Crystal record: CdZn3W4O16 (P2)

This crystal was modelled from MgZn3W4O16 (P2; itself a constructed crystal) by replacing Mg by Cd.

r2SCAN: meta-GGA DFT (our DFT code), gave the structure
HSE06: hybrid DFT (VASP), at the r2SCAN geometry
PBEsol: plane-wave DFT (our DFT code), relaxed for itself

Computing times, on virtual CPUs of a shared AMD EPYC server
Method | k-points | One run
r2SCAN (our DFT code) | 3×4×3 | 1.8 min on 1 CPU
PBEsol (our DFT code) | 3×4×3 | 75 s on 1 CPU
r2SCAN+D3(BJ)-ATM (our DFT code) | 3×4×3 | 57 s on 1 CPU
LMBJ (VASP) | 3×4×3 | not given
CAM-B3LYP (our DFT code) | 2×2×2 | 87 s on 1 CPU
HSE06 (VASP) | 2×2×2 | not given
One run is the wall time to compute the 24-atom cell from scratch, at fixed geometry with those k-points, plus any analysis of its bands, orbitals and charges, which differs between methods.

Spin-orbit coupling is left out of the properties listed below, though the crystal holds W.

The crystal is monoclinic, P2 (No. 3), with a = 6.816 Å, b = 5.783 Å, c = 6.925 Å, β = 92.4°. Its sites are O 2e (0.047, 0.699, 0.207), 2e (0.049, 0.239, 0.246), 2e (0.207, 0.440, 0.518), 2e (0.204, 0.961, 0.550), 2e (0.690, 0.949, 0.062), 2e (0.702, 0.435, 0.010), 2e (0.447, 0.224, 0.264), 2e (0.456, 0.706, 0.304); Cd 1a (0, 0.011, 0); Zn 1d (1/2, 0.014, 1/2), 2e (0.749, 0.644, 0.247); W 1b (0, 0.150, 1/2), 1c (1/2, 0.152, 0), 2e (0.254, 0.513, 0.257).

Band gap (eV): r2SCAN gives 3.34, HSE06 gives 4.41, PBEsol gives 2.87
Formation energy (eV/atom): r2SCAN gives −2.112, PBEsol gives −1.960
Volume per atom (Å³): r2SCAN gives 11.36, PBEsol gives 11.30
Mean static permittivity: r2SCAN gives 17.6, PBEsol gives 18.8
Bulk modulus (GPa): PBEsol gives 147

In r2SCAN the gap is indirect; the valence edge is mainly O p; the conduction edge is mainly W d. CAM-B3LYP typically makes a semiconductor's gap 2.5 eV too wide. The hybrid CAM-B3LYP in our DFT code disagrees on the band gap, giving 7.48 eV.

At 0 K, r2SCAN finds no imaginary vibration at the zone centre.